Relaxed structures: I4/mmm ZrAl3(101) on P-1 Mg2V2O7(001)

3 cells of ZrAl3(101) on 4 of Mg2V2O7(001), with [13-1] along [210]; the film is strained by +0.7% and −1.7% in the plane and +0.4% along its normal. The learned potential PET-MAD placed the film on the substrate, for up to three pairs of terminations. DFT then relaxed up to 6 Å on each side of the interface, with the rest of the substrate held and the rest of the film rigid, and the same atoms of each slab alone.

The interface (54 Al, 32 Mg, 112 O, 32 V and 18 Zr atoms), relaxed in r2SCAN+rVV10:
248
Lattice="9.0616 5.3092 0 -1.5686 10.6184 0 0 0 44.8" pbc="T T F"
O 2.635 3.109 6.766
O 1.851 8.419 6.766
O 6.774 8.419 6.766
O 5.989 13.728 6.766
O 0.972 0.848 7.034
O 0.188 6.157 7.034
O 5.111 6.157 7.034
O 4.326 11.466 7.034
Mg 4.03 4.484 7.345
Mg 3.246 9.793 7.345
Mg 8.169 9.793 7.345
Mg 7.385 15.102 7.345
V 1.551 2.268 7.723
V 0.766 7.577 7.723
V 5.689 7.577 7.723
V 4.905 12.886 7.723
O 0.281 3.264 8.305
O 5.204 3.264 8.305
O -0.503 8.573 8.305
O 4.419 8.573 8.305
O 2.878 5.15 8.715
O 7.801 5.15 8.715
O 2.094 10.459 8.715
O 7.017 10.459 8.715
O 2.238 2.033 9.389
O 1.454 7.342 9.389
O 6.377 7.342 9.389
O 5.593 12.651 9.389
V 2.418 5.978 10.039
V 7.341 5.978 10.039
V 1.634 11.288 10.039
V 6.557 11.288 10.039
Mg 0.738 3.04 10.531
Mg -0.046 8.349 10.531
Mg 4.876 8.349 10.531
Mg 4.092 13.659 10.531
O 3.808 6.594 10.817
O 8.731 6.594 10.817
O 3.024 11.903 10.817
O 7.947 11.903 10.817
O 1.476 4.901 10.972
O 6.399 4.901 10.972
O 0.691 10.211 10.972
O 5.614 10.211 10.972
O 4.184 3.85 11.803
O 3.4 9.159 11.803
O 8.323 9.159 11.803
O 7.538 14.468 11.803
O 1.911 2.145 12.056
O 1.127 7.454 12.056
O 6.05 7.454 12.056
O 5.266 12.763 12.056
Mg 0.059 5.694 12.265
Mg 4.982 5.694 12.265
Mg -0.725 11.003 12.265
Mg 4.198 11.003 12.265
V 3.266 2.856 12.828
V 2.482 8.165 12.828
V 7.405 8.165 12.828
V 6.62 13.474 12.828
O 3.533 6.866 13.522
O 8.456 6.866 13.522
O 2.749 12.175 13.522
O 7.672 12.175 13.522
O 2.767 3.76 14.103
O 1.983 9.069 14.103
O 6.906 9.069 14.103
O 6.121 14.379 14.103
O 0.384 5.254 14.274
O 5.307 5.254 14.274
O -0.4 10.564 14.274
O 4.523 10.564 14.274
V 0.088 1.019 15.076
V -0.697 6.328 15.076
V 4.226 6.328 15.076
V 3.442 11.637 15.076
Mg 1.562 4.243 15.587
Mg 6.485 4.243 15.587
Mg 0.778 9.553 15.587
Mg 5.701 9.553 15.587
O 0.874 2.345 15.754
O 0.09 7.654 15.754
O 5.013 7.654 15.754
O 4.228 12.964 15.754
O 2.794 5.884 16.006
O 7.717 5.884 16.006
O 2.01 11.193 16.006
O 6.933 11.193 16.006
O 0.237 5.246 16.846
O 5.16 5.246 16.846
O -0.547 10.556 16.846
O 4.376 10.556 16.846
O 2.942 3.476 17.098
O 2.158 8.785 17.098
O 7.081 8.785 17.098
O 6.297 14.095 17.098
Mg 2.254 1.578 17.266
Mg 1.469 6.887 17.266
Mg 6.392 6.887 17.266
Mg 5.608 12.196 17.266
V 3.728 4.802 17.776
V 2.944 10.112 17.776
V 7.867 10.112 17.776
V 7.083 15.421 17.776
O 2.647 5.876 18.578
O 7.57 5.876 18.578
O 1.863 11.185 18.578
O 6.786 11.185 18.578
O 1.049 2.061 18.749
O 0.265 7.37 18.749
O 5.188 7.37 18.749
O 4.404 12.68 18.749
O -0.501 4.264 19.33
O 4.422 4.264 19.33
O -1.285 9.574 19.33
O 3.638 9.573 19.33
V 0.55 2.966 20.024
V -0.234 8.275 20.024
V 4.689 8.275 20.024
V 3.904 13.584 20.024
Mg 2.973 5.437 20.587
Mg 7.896 5.437 20.587
Mg 2.188 10.746 20.587
Mg 7.111 10.746 20.587
O 1.884 3.779 20.735
O 6.009 9.023 20.811
O 1.131 8.933 20.863
O 5.209 14.311 20.885
O 2.944 12.6 21.029
O 7.919 12.578 21.048
O 3.643 7.331 21.057
O 8.688 7.282 21.064
O 0.645 11.479 21.733
O 6.475 6.182 21.795
O 5.802 11.425 21.948
Mg 2.977 2.798 22.053
Mg 7.143 8.063 22.114
O 8.235 9.867 22.064
O 7.504 15.139 22.171
O 3.899 4.674 22.277
O 3.456 9.95 22.33
Mg 6.453 13.343 22.307
Mg 2.265 8.237 22.418
V 5.612 5.025 22.73
O 1.497 6.325 22.891
V 5.058 10.225 22.936
V -0.159 10.508 22.88
V 0.305 5.06 23.233
O 1.314 3.676 23.428
O 4.792 14.162 23.449
O 5.843 8.725 23.533
O 0.941 9.328 23.696
O 3.315 2.036 23.824
Mg 3.143 5.715 24.017
O 5.226 6.054 24.069
O 0.898 0.949 24.171
O 4.953 11.101 24.361
O 7.091 13.271 24.358
O 3.175 7.861 24.61
Mg 3.255 11.87 24.559
V 2.037 2.651 24.78
O -0.606 5.156 24.824
V 5.073 7.609 25.145
V 5.675 13.944 25.072
V 1.833 8.866 25.336
O 2.918 4.298 25.354
Mg 8.559 6.343 25.528
O 2.35 10.613 25.729
Mg 7.999 12.196 25.729
O 3.786 13.369 25.793
O 0.443 2.818 25.885
O 7.014 7.656 25.903
O 7.572 4.766 25.972
O 0.687 7.718 26.037
Al 8.044 9.214 26.048
O 4.788 9.072 26.4
O 4.639 6.559 26.479
Al 3.899 3.587 26.629
Al 4.921 12.636 27.046
Al 5.866 10.144 27.333
Al 2.341 11.16 27.434
Al 0.722 2.729 27.649
Al 6.964 7.324 27.835
Al 3.618 8.834 27.829
Zr 0.846 7.99 28.143
Al -0.164 10.754 28.076
Zr 6.298 15.012 28.166
Zr 4.348 6.042 28.392
Al 1.696 5.204 28.689
Al 7.229 12.382 28.721
Al 5.332 3.512 28.986
Zr 8.098 9.694 29.143
Zr 2.756 2.528 29.287
Zr 4.563 11.402 29.391
Al 5.456 8.532 29.79
Al -0.082 1.448 29.877
Al 1.91 10.243 29.905
Al 6.371 5.728 30.287
Al 2.78 7.485 30.253
Al -0.76 9.257 30.271
Al 0.142 6.54 30.671
Al 3.644 4.757 30.791
Al 5.729 13.619 30.758
Al 1.009 3.763 31.195
Al 6.558 10.836 31.239
Al 2.981 12.59 31.295
Al 7.408 8.061 31.737
Al 3.885 9.783 31.772
Al 0.322 11.563 31.764
Zr 8.27 5.184 32.298
Zr 4.727 6.937 32.269
Zr 1.177 8.695 32.285
Al 5.654 4.281 32.728
Al 2.11 6.05 32.728
Al 7.628 13.129 32.728
Zr 3.037 3.38 33.164
Zr -0.506 5.15 33.164
Zr 5.012 12.229 33.164
Al 0.321 2.245 33.681
Al 5.839 9.324 33.681
Al 2.296 11.094 33.681
Al 6.729 6.546 34.247
Al 3.186 8.316 34.247
Al -0.357 10.085 34.247
Al 4.092 5.596 34.724
Al 0.548 7.365 34.724
Al 6.067 14.444 34.724
Al 1.451 4.645 35.105
Al 6.97 11.724 35.105
Al 3.426 13.494 35.105
Al 2.299 1.8 35.502
Al 7.817 8.879 35.502
Al 4.274 10.649 35.502
Zr 8.662 6.025 36.237
Zr 5.119 7.795 36.237
Zr 1.575 9.565 36.237
Al 6.038 5.067 36.799
Al 2.494 6.837 36.799
Al -1.049 8.606 36.799
Zr 3.414 4.138 37.031
Zr -0.129 5.908 37.031
Zr 5.389 12.987 37.031
Al 0.795 3.236 37.389
Al 6.313 10.315 37.389
Al 2.77 12.084 37.389
Al 7.425 8.068 38.007
Al 3.881 9.837 38.007
Al 0.338 11.607 38.007

The strained slab of I4/mmm ZrAl3(101) alone (54 Al and 18 Zr atoms), relaxed in r2SCAN+rVV10:
72
Lattice="9.0616 5.3092 0 -1.5686 10.6184 0 0 0 25.6" pbc="T T F"
Al 3.345 3.526 7.177
Al -0.198 5.295 7.177
Al 5.32 12.374 7.177
Al 0.759 2.671 7.749
Al 6.277 9.75 7.749
Al 2.734 11.52 7.749
Al 7.238 7.106 8.281
Al 3.695 8.876 8.281
Al 0.151 10.645 8.281
Zr 4.52 5.968 8.618
Zr 0.976 7.737 8.618
Zr 6.494 14.816 8.618
Al 5.431 3.267 9.065
Al 1.888 5.037 9.065
Al 7.406 12.116 9.065
Zr 2.824 2.374 9.773
Zr 8.342 9.453 9.773
Zr 4.798 11.223 9.773
Al 0.131 1.291 10.185
Al 5.649 8.37 10.185
Al 2.105 10.14 10.185
Al 6.544 5.609 10.602
Al 3 7.378 10.602
Al -0.543 9.148 10.602
Al 3.878 4.612 11.098
Al 0.335 6.382 11.098
Al 5.853 13.461 11.098
Al 1.213 3.608 11.665
Al 6.731 10.687 11.665
Al 3.188 12.457 11.665
Al 7.598 7.857 12.156
Al 4.054 9.627 12.156
Al 0.511 11.396 12.156
Zr 8.45 5.006 12.666
Zr 4.907 6.776 12.666
Zr 1.364 8.546 12.666
Al 5.839 4.123 13.124
Al 2.296 5.893 13.124
Al 7.814 12.972 13.124
Zr 3.223 3.223 13.561
Zr -0.321 4.993 13.561
Zr 5.197 12.072 13.561
Al 0.506 2.088 14.078
Al 6.024 9.167 14.078
Al 2.481 10.937 14.078
Al 6.915 6.389 14.644
Al 3.372 8.159 14.644
Al -0.172 9.928 14.644
Al 4.277 5.438 15.12
Al 0.734 7.208 15.12
Al 6.252 14.287 15.12
Al 1.637 4.488 15.501
Al 7.155 11.567 15.501
Al 3.612 13.336 15.501
Al 2.485 1.643 15.898
Al 8.003 8.722 15.898
Al 4.459 10.492 15.898
Zr 8.848 5.868 16.633
Zr 5.304 7.638 16.633
Zr 1.761 9.408 16.633
Al 6.223 4.91 17.195
Al 2.68 6.679 17.195
Al -0.864 8.449 17.195
Zr 3.6 3.981 17.427
Zr 0.056 5.75 17.427
Zr 5.574 12.829 17.427
Al 0.98 3.079 17.786
Al 6.498 10.157 17.786
Al 2.955 11.927 17.786
Al 7.61 7.91 18.403
Al 4.067 9.68 18.403
Al 0.524 11.45 18.403

The interface (54 Al, 32 Mg, 112 O, 32 V and 18 Zr atoms), relaxed in r2SCAN+rVV10:
248
Lattice="9.0616 5.3092 0 -1.5686 10.6184 0 0 0 44.8" pbc="T T F"
O 2.635 3.109 6.524
O 1.851 8.419 6.524
O 6.774 8.419 6.524
O 5.989 13.728 6.524
O 0.972 0.848 6.792
O 0.188 6.157 6.792
O 5.111 6.157 6.792
O 4.326 11.466 6.792
Mg 4.03 4.484 7.103
Mg 3.246 9.793 7.103
Mg 8.169 9.793 7.103
Mg 7.385 15.102 7.103
V 1.551 2.268 7.481
V 0.766 7.577 7.481
V 5.689 7.577 7.481
V 4.905 12.886 7.481
O 0.281 3.264 8.063
O 5.204 3.264 8.063
O -0.503 8.573 8.063
O 4.419 8.573 8.063
O 2.878 5.15 8.473
O 7.801 5.15 8.473
O 2.094 10.459 8.473
O 7.017 10.459 8.473
O 2.238 2.033 9.147
O 1.454 7.342 9.147
O 6.377 7.342 9.147
O 5.593 12.651 9.147
V 2.418 5.978 9.797
V 7.341 5.978 9.797
V 1.634 11.288 9.797
V 6.557 11.288 9.797
Mg 0.738 3.04 10.289
Mg -0.046 8.349 10.289
Mg 4.876 8.349 10.289
Mg 4.092 13.659 10.289
O 3.808 6.594 10.575
O 8.731 6.594 10.575
O 3.024 11.903 10.575
O 7.947 11.903 10.575
O 1.476 4.901 10.73
O 6.399 4.901 10.73
O 0.691 10.211 10.73
O 5.614 10.211 10.73
O 4.184 3.85 11.561
O 3.4 9.159 11.561
O 8.323 9.159 11.561
O 7.538 14.468 11.561
O 1.911 2.145 11.813
O 1.127 7.454 11.813
O 6.05 7.454 11.813
O 5.266 12.763 11.813
Mg 0.059 5.694 12.023
Mg 4.982 5.694 12.023
Mg -0.725 11.003 12.023
Mg 4.198 11.003 12.023
V 3.266 2.856 12.586
V 2.482 8.165 12.586
V 7.405 8.165 12.586
V 6.62 13.474 12.586
O 3.533 6.866 13.28
O 8.456 6.866 13.28
O 2.749 12.175 13.28
O 7.672 12.175 13.28
O 2.767 3.76 13.861
O 1.983 9.069 13.861
O 6.906 9.069 13.861
O 6.121 14.379 13.861
O 0.384 5.254 14.032
O 5.307 5.254 14.032
O -0.4 10.564 14.032
O 4.523 10.564 14.032
V 0.088 1.019 14.834
V -0.697 6.328 14.834
V 4.226 6.328 14.834
V 3.442 11.637 14.834
Mg 1.562 4.243 15.345
Mg 6.485 4.243 15.345
Mg 0.778 9.553 15.345
Mg 5.701 9.553 15.345
O 0.874 2.345 15.512
O 0.09 7.654 15.512
O 5.013 7.654 15.512
O 4.228 12.964 15.512
O 2.794 5.884 15.764
O 7.717 5.884 15.764
O 2.01 11.193 15.764
O 6.933 11.193 15.764
O 0.237 5.246 16.604
O 5.16 5.246 16.604
O -0.547 10.556 16.604
O 4.376 10.556 16.604
O 2.942 3.476 16.856
O 2.158 8.785 16.856
O 7.081 8.785 16.856
O 6.297 14.095 16.856
Mg 2.254 1.578 17.024
Mg 1.469 6.887 17.024
Mg 6.392 6.887 17.024
Mg 5.608 12.196 17.024
V 3.728 4.802 17.534
V 2.944 10.112 17.534
V 7.867 10.112 17.534
V 7.083 15.421 17.534
O 2.647 5.876 18.336
O 7.57 5.876 18.336
O 1.863 11.185 18.336
O 6.786 11.185 18.336
O 1.049 2.061 18.507
O 0.265 7.37 18.507
O 5.188 7.37 18.507
O 4.404 12.68 18.507
O -0.501 4.264 19.088
O 4.422 4.264 19.088
O -1.285 9.574 19.088
O 3.638 9.573 19.088
V 0.55 2.966 19.782
V -0.234 8.275 19.782
V 4.689 8.275 19.782
V 3.904 13.584 19.782
Mg 2.973 5.437 20.345
Mg 7.896 5.437 20.345
Mg 2.188 10.746 20.345
Mg 7.111 10.746 20.345
O 1.137 9.011 20.477
O 1.872 3.672 20.623
O 6.025 8.994 20.595
O 5.252 14.293 20.555
O 3.788 7.255 20.79
O 8.641 7.304 20.793
O 2.965 12.574 20.792
O 7.901 12.589 20.83
O 1.442 6.304 21.398
O 5.652 11.513 21.559
O 0.717 11.537 21.716
O 6.526 6.168 21.801
O 3.368 9.82 21.826
O 4.123 4.586 21.855
Mg 2.303 8.1 21.884
O 7.454 15.165 21.881
Mg 3.113 2.792 21.965
Mg 7.148 8.088 22.002
O 8.226 9.868 21.967
Mg 6.4 13.396 22.051
V 0.541 5.417 22.522
V 4.799 10.434 22.536
V 5.556 5.064 22.698
V -0.223 10.484 22.687
O 0.813 9.132 23.128
O 4.763 14.193 23.245
O 5.803 9.095 23.323
O 1.668 4.409 23.473
O 2.676 7.376 23.849
O 4.239 11.42 23.845
O 0.154 6.512 23.856
O 3.33 2.462 23.963
O 6.545 12.633 24.046
O 0.899 0.597 24.137
O 5.154 5.799 24.134
V 1.216 7.971 24.502
Mg 2.479 11.454 24.732
V 5.021 13.078 24.714
V 2.446 3.668 24.841
O 7.431 7.661 24.917
V 6.188 8.785 25.076
Mg 3.811 6.533 25.235
Mg 7.82 11.824 25.215
O 1.809 9.764 25.496
Mg 0.003 1.452 25.647
O 1.203 3.001 25.842
O 4.521 8.358 25.769
O -0.077 8.041 25.925
O 6.82 10.186 25.887
O 3.636 12.572 25.923
O 5.549 14.45 26.008
O 3.244 4.724 26.133
Al 3.012 8.916 26.595
Al 0.322 9.617 26.79
Al 6.796 5.343 26.959
Al 0.774 6.931 27.416
Al 6.509 13.673 27.437
Al 4.265 4.866 27.696
Zr 1.584 3.792 27.796
Zr 7.115 10.787 27.947
Zr 3.659 12.542 27.905
Al 8.062 8.115 28.432
Al 1.03 11.713 28.464
Al 4.516 9.949 28.653
Zr -0.014 0.166 28.814
Zr 5.428 7.232 28.836
Zr 1.942 9.045 29.099
Al 6.359 4.3 29.478
Al 2.717 6.164 29.454
Al -0.739 7.922 29.464
Al 3.613 3.342 29.874
Al 0.111 5.12 29.877
Al 5.645 12.233 29.912
Al 0.971 2.359 30.34
Al 6.533 9.388 30.389
Al 2.943 11.245 30.442
Al 7.381 6.645 30.846
Al 3.858 8.377 30.935
Al 0.261 10.233 30.915
Al 4.717 5.629 31.324
Al 1.168 7.415 31.411
Al 6.712 14.506 31.374
Zr 2.016 4.529 31.892
Zr 7.54 11.607 31.882
Zr 3.993 13.394 31.892
Al 8.468 8.941 32.344
Al 2.936 1.876 32.371
Al 4.925 10.716 32.358
Zr 0.331 0.978 32.831
Zr 5.85 8.057 32.831
Zr 2.306 9.827 32.831
Al 6.697 5.178 33.335
Al 3.154 6.947 33.335
Al -0.39 8.717 33.335
Al 4.039 4.173 33.809
Al 0.495 5.943 33.809
Al 6.014 13.022 33.809
Al 1.368 3.157 34.361
Al 6.886 10.236 34.361
Al 3.342 12.005 34.361
Al 7.772 7.484 34.861
Al 4.228 9.254 34.861
Al 0.685 11.024 34.861
Al 5.117 6.473 35.274
Al 1.574 8.242 35.274
Al 7.092 15.321 35.274
Zr 5.965 3.624 35.708
Zr 2.421 5.394 35.708
Zr 7.94 12.473 35.708
Al 3.354 2.718 36.393
Al -0.189 4.488 36.393
Al 5.329 11.567 36.393
Zr 0.724 1.79 36.828
Zr 6.242 8.869 36.828
Zr 2.698 10.639 36.828
Al 7.071 5.967 37.17
Al 3.528 7.737 37.17
Al -0.015 9.507 37.17
Al 4.474 5.09 37.698
Al 0.931 6.859 37.698
Al 6.449 13.938 37.698
Al 1.843 4.139 38.289
Al 7.361 11.218 38.289
Al 3.818 12.988 38.289

The strained slab of I4/mmm ZrAl3(101) alone (54 Al and 18 Zr atoms), relaxed in r2SCAN+rVV10:
72
Lattice="9.0616 5.3092 0 -1.5686 10.6184 0 0 0 25.6" pbc="T T F"
Al 6.76 5.262 7.232
Al 3.216 7.032 7.232
Al -0.327 8.802 7.232
Al 4.3 4.726 7.676
Al 0.756 6.496 7.676
Al 6.275 13.575 7.676
Zr 1.674 3.81 8.103
Zr 7.193 10.889 8.103
Zr 3.649 12.659 8.103
Al 8.096 8.156 8.44
Al 4.553 9.926 8.44
Al 1.009 11.696 8.44
Zr 9.014 5.435 9.006
Zr 5.471 7.205 9.006
Zr 1.928 8.975 9.006
Al 6.315 4.352 9.682
Al 2.772 6.122 9.682
Al -0.771 7.892 9.682
Al 3.636 3.308 10.045
Al 0.092 5.078 10.045
Al 5.611 12.157 10.045
Al 0.986 2.341 10.461
Al 6.504 9.421 10.461
Al 2.961 11.19 10.461
Al 7.398 6.669 10.982
Al 3.855 8.438 10.982
Al 0.312 10.208 10.982
Al 4.744 5.665 11.513
Al 1.2 7.435 11.513
Al 6.719 14.514 11.513
Zr 2.024 4.523 12.013
Zr 7.542 11.601 12.013
Zr 3.999 13.371 12.013
Al 2.953 1.862 12.47
Al 8.471 8.941 12.47
Al 4.928 10.71 12.47
Zr 0.343 0.979 12.942
Zr 5.861 8.058 12.942
Zr 2.317 9.828 12.942
Al 6.708 5.179 13.447
Al 3.165 6.949 13.447
Al -0.378 8.718 13.447
Al 4.05 4.174 13.92
Al 0.507 5.944 13.92
Al 6.025 13.023 13.92
Al 1.379 3.158 14.472
Al 6.897 10.237 14.472
Al 3.354 12.007 14.472
Al 7.783 7.486 14.973
Al 4.24 9.255 14.973
Al 0.696 11.025 14.973
Al 5.129 6.474 15.385
Al 1.585 8.244 15.385
Al 7.103 15.323 15.385
Zr 5.976 3.625 15.82
Zr 2.433 5.395 15.82
Zr 7.951 12.474 15.82
Al 3.366 2.719 16.505
Al -0.177 4.489 16.505
Al 5.341 11.568 16.505
Zr 0.735 1.791 16.94
Zr 6.253 8.87 16.94
Zr 2.71 10.64 16.94
Al 7.083 5.968 17.282
Al 3.539 7.738 17.282
Al -0.004 9.508 17.282
Al 4.486 5.091 17.809
Al 0.942 6.86 17.809
Al 6.461 13.939 17.809
Al 1.855 4.141 18.401
Al 7.373 11.22 18.401
Al 3.829 12.989 18.401

The interface (54 Al, 32 Mg, 112 O, 32 V and 18 Zr atoms), relaxed in r2SCAN+rVV10:
248
Lattice="9.0616 5.3092 0 -1.5686 10.6184 0 0 0 46.08" pbc="T T F"
O 2.635 3.109 7.11
O 1.851 8.419 7.11
O 6.774 8.419 7.11
O 5.989 13.728 7.11
O 0.972 0.848 7.378
O 0.188 6.157 7.378
O 5.111 6.157 7.378
O 4.326 11.466 7.378
Mg 4.03 4.484 7.688
Mg 3.246 9.793 7.688
Mg 8.169 9.793 7.688
Mg 7.385 15.102 7.688
V 1.551 2.268 8.067
V 0.766 7.577 8.067
V 5.689 7.577 8.067
V 4.905 12.886 8.067
O 0.281 3.264 8.649
O 5.204 3.264 8.649
O -0.503 8.573 8.649
O 4.419 8.573 8.649
O 2.878 5.15 9.058
O 7.801 5.15 9.058
O 2.094 10.459 9.058
O 7.017 10.459 9.058
O 2.238 2.033 9.732
O 1.454 7.342 9.732
O 6.377 7.342 9.732
O 5.593 12.651 9.732
V 2.418 5.978 10.383
V 7.341 5.978 10.383
V 1.634 11.288 10.383
V 6.557 11.288 10.383
Mg 0.738 3.04 10.875
Mg -0.046 8.349 10.875
Mg 4.876 8.349 10.875
Mg 4.092 13.659 10.875
O 3.808 6.594 11.161
O 8.731 6.594 11.161
O 3.024 11.903 11.161
O 7.947 11.903 11.161
O 1.476 4.901 11.316
O 6.399 4.901 11.316
O 0.691 10.211 11.316
O 5.614 10.211 11.316
O 4.184 3.85 12.147
O 3.4 9.159 12.147
O 8.323 9.159 12.147
O 7.538 14.468 12.147
O 1.911 2.145 12.399
O 1.127 7.454 12.399
O 6.05 7.454 12.399
O 5.266 12.763 12.399
Mg 0.059 5.694 12.609
Mg 4.982 5.694 12.609
Mg -0.725 11.003 12.609
Mg 4.198 11.003 12.609
V 3.266 2.856 13.172
V 2.482 8.165 13.172
V 7.405 8.165 13.172
V 6.62 13.474 13.172
O 3.533 6.866 13.866
O 8.456 6.866 13.866
O 2.749 12.175 13.866
O 7.672 12.175 13.866
O 2.767 3.76 14.446
O 1.983 9.069 14.446
O 6.906 9.069 14.446
O 6.121 14.379 14.446
O 0.384 5.254 14.618
O 5.307 5.254 14.618
O -0.4 10.564 14.618
O 4.523 10.564 14.618
V 0.088 1.019 15.42
V -0.697 6.328 15.42
V 4.226 6.328 15.42
V 3.442 11.637 15.42
Mg 1.562 4.243 15.93
Mg 6.485 4.243 15.93
Mg 0.778 9.553 15.93
Mg 5.701 9.553 15.93
O 0.874 2.345 16.098
O 0.09 7.654 16.098
O 5.013 7.654 16.098
O 4.228 12.964 16.098
O 2.794 5.884 16.349
O 7.717 5.884 16.349
O 2.01 11.193 16.349
O 6.933 11.193 16.349
O 0.237 5.246 17.19
O 5.16 5.246 17.19
O -0.547 10.556 17.19
O 4.376 10.556 17.19
O 2.942 3.476 17.442
O 2.158 8.785 17.442
O 7.081 8.785 17.442
O 6.297 14.095 17.442
Mg 2.254 1.578 17.609
Mg 1.469 6.887 17.609
Mg 6.392 6.887 17.609
Mg 5.608 12.196 17.609
V 3.728 4.802 18.119
V 2.944 10.112 18.119
V 7.867 10.112 18.119
V 7.083 15.421 18.119
O 2.647 5.876 18.922
O 7.57 5.876 18.922
O 1.863 11.185 18.922
O 6.786 11.185 18.922
O 1.049 2.061 19.093
O 0.265 7.37 19.093
O 5.188 7.37 19.093
O 4.404 12.68 19.093
O -0.501 4.264 19.674
O 4.422 4.264 19.674
O -1.285 9.574 19.674
O 3.638 9.573 19.674
V 0.55 2.966 20.368
V -0.234 8.275 20.368
V 4.689 8.275 20.368
V 3.904 13.584 20.368
Mg 2.973 5.437 20.93
Mg 7.896 5.437 20.93
Mg 2.188 10.746 20.93
Mg 7.111 10.746 20.93
O 6.051 8.994 21.098
O 1.898 3.672 21.162
O 1.106 8.989 21.167
O 5.248 14.292 21.163
O 3.735 7.286 21.395
O 8.675 7.267 21.376
O 2.977 12.609 21.407
O 7.898 12.587 21.392
O 6.389 6.224 22.087
O 0.744 11.549 22.158
O 5.726 11.501 22.282
O 1.517 6.213 22.397
O 8.282 9.842 22.418
O 7.471 15.15 22.431
O 4.092 4.582 22.483
Mg 7.197 8.102 22.515
O 3.325 9.921 22.499
Mg 2.32 8.081 22.646
Mg 6.41 13.387 22.593
Mg 3.062 2.779 22.653
V 5.526 5.221 23.131
V -0.114 10.413 23.096
V 0.534 5.159 23.312
V 4.767 10.476 23.268
O 6.497 3.847 23.839
O 5.626 9.022 23.776
O 0.894 9.098 23.782
O 1.575 3.821 23.941
O 7.547 7.439 24.426
O 5.137 6.238 24.485
O -0.433 11.186 24.508
O -0.066 5.87 24.692
O 4.487 11.36 24.657
O 3.612 2.529 24.799
O 2.651 7.649 24.813
O 6.823 13.028 25.013
V 6.089 7.926 25.2
V 1.587 8.865 25.424
V 2.304 3.385 25.54
V 5.621 14.144 25.455
Mg 8.812 6.596 25.555
Mg 3.64 6.279 25.726
Mg 7.338 11.248 25.742
Mg 3.254 12.113 25.931
O 7.72 5.048 26.178
O 6.639 9.474 26.152
O 2.48 10.154 26.258
O 1.174 2.404 26.425
O 0.303 8.443 26.505
O 2.801 4.718 26.594
O 4.925 7.564 26.688
O 4.538 13.609 26.688
Al 7.521 5.675 27.908
Zr 6.565 8.557 27.997
Al 0.126 9.28 28.075
Al 3.947 7.449 28.224
Zr 1.025 1.558 28.331
Zr 2.955 10.22 28.301
Al 5.645 11.176 28.722
Al 3.67 2.23 28.826
Al 0.072 4.207 28.778
Zr 2.765 4.982 28.878
Zr 4.7 13.774 28.914
Zr -0.839 6.799 29.223
Al 5.518 6.01 29.714
Al 1.817 7.907 29.748
Al 7.293 14.953 29.778
Al 8.082 7.245 30.192
Al 4.645 9.002 30.209
Al 1.02 10.749 30.24
Al 1.709 2.909 30.647
Al 7.218 9.924 30.637
Al 3.702 11.691 30.654
Al 4.383 3.848 31.065
Al 0.861 5.63 31.111
Al 6.297 12.69 31.127
Al 3.489 6.587 31.569
Al 6.996 4.815 31.68
Al -0.099 8.354 31.659
Zr 0.641 0.655 32.157
Zr 6.175 7.709 32.173
Zr 2.636 9.482 32.166
Al -0.27 3.325 32.632
Al 5.251 10.389 32.65
Al 1.7 12.16 32.635
Zr 2.357 4.211 33.056
Zr 7.86 11.293 33.073
Zr 4.311 13.054 33.07
Al 5.044 5.308 33.595
Al 1.501 7.077 33.595
Al 7.019 14.156 33.595
Al 7.681 6.289 34.06
Al 4.137 8.059 34.06
Al 0.594 9.829 34.06
Al 1.3 2.017 34.587
Al 6.819 9.096 34.587
Al 3.275 10.866 34.587
Al 3.97 3.017 35.098
Al 0.426 4.787 35.098
Al 5.945 11.866 35.098
Al 6.619 4.009 35.551
Al 3.076 5.779 35.551
Al -0.468 7.548 35.551
Zr 5.771 6.881 36.002
Zr 2.228 8.651 36.002
Zr -1.315 10.42 36.002
Al 8.375 7.759 36.542
Al 4.831 9.529 36.542
Al 1.288 11.299 36.542
Zr 1.944 3.372 37.045
Zr 7.462 10.451 37.045
Zr 3.919 12.221 37.045
Al 4.668 4.521 37.434
Al 1.124 6.291 37.434
Al 6.642 13.37 37.434
Al 7.274 5.457 38.002
Al 3.73 7.227 38.002
Al 0.187 8.997 38.002
Al 0.819 1.044 38.573
Al 6.337 8.122 38.573
Al 2.793 9.892 38.573
Al -0.175 3.53 38.99
Al 5.343 10.609 38.99
Al 1.799 12.379 38.99
